Ag2Cd3HgAl2S8 (Pm)

Ag2Cd3HgAl2S8 was built from AgCd2AlS4 (I-42m; itself a constructed crystal) by rearranging the Al and Cd atoms into a pattern of space group Ama2, then replacing 25% of the Cd by Hg in an ordered pattern.

VASP relaxed the cell in HSE06, with PBE PAW potentials (Al, S, Ag, Cd, Hg), a 450 eV cutoff, Gaussian smearing of 0.02 eV, 25% exact exchange screened at 0.2 1/Å, and energies, forces and stresses corrected to twice the k-points along each axis by r2SCAN's change. A copy was also relaxed with r2SCAN (VASP).

Computing times, on virtual CPUs of a shared Intel Xeon server
Method | k-points | One run
HSE06 (VASP) | 2×2×2 | 6.7 min on 8 CPUs
r2SCAN (VASP) | 4×4×4 | 4.5 min on 4 CPUs
PBE0 (VASP) | 2×2×2 | 2.9 min on 12 CPUs
One run is the wall time to compute the 16-atom cell from scratch, at fixed geometry with those k-points, plus any analysis of its bands, orbitals and charges, which differs between methods. Semilocal runs correct the energies, forces and stresses of HSE06 (VASP) for a coarse k-mesh, and a single run's time leaves them out.

Spin-orbit coupling is left out of the properties listed below, though the crystal holds Hg. The formation energy's elemental references include the S8 molecule. The HSE06 k-mesh is coarse, which can put its gap about 0.05 eV off.

The crystal is monoclinic (Pm). Its primitive cell in fractional coordinates:
a, b, c = 7.167, 7.243, 7.899 Å; α, β, γ = 90°, 90°, 112.49°
Hg 0.4629 0.4291 0
Cd 0.0168 0.0199 0.5
Cd 0.0135 0.5094 0.2527
Cd 0.0135 0.5094 0.7473
S 0.6257 0.3461 0.7441
S 0.1546 0.8887 0.2496
S 0.5867 0.8856 0
S 0.1418 0.3867 0.5
S 0.6257 0.3461 0.2559
S 0.1546 0.8887 0.7504
S 0.1065 0.3616 0
S 0.6144 0.9069 0.5
Ag 0.9694 0.9811 0
Ag 0.5205 0.5248 0.5
Al 0.4966 0.0079 0.752
Al 0.4966 0.0079 0.248

At 0 K, the machine-learned potential PET-OMat-S finds no imaginary vibration at the zone centre.

Method | Band gap (eV) | Formation energy (eV/atom) | Volume per atom (Å³)
HSE06 | 1.89 | −0.689 | 23.68
r2SCAN | 1.26 | −0.721 | 23.47

In HSE06 the gap is direct in this ordered cell; the valence edge is mainly S p. PBE0 typically makes a semiconductor's gap 0.5 eV too wide. The hybrid PBE0 in the program VASP disagrees on the band gap, giving 2.56 eV. PBEsol in the program VASP disagrees on the band gap, giving 0.72 eV.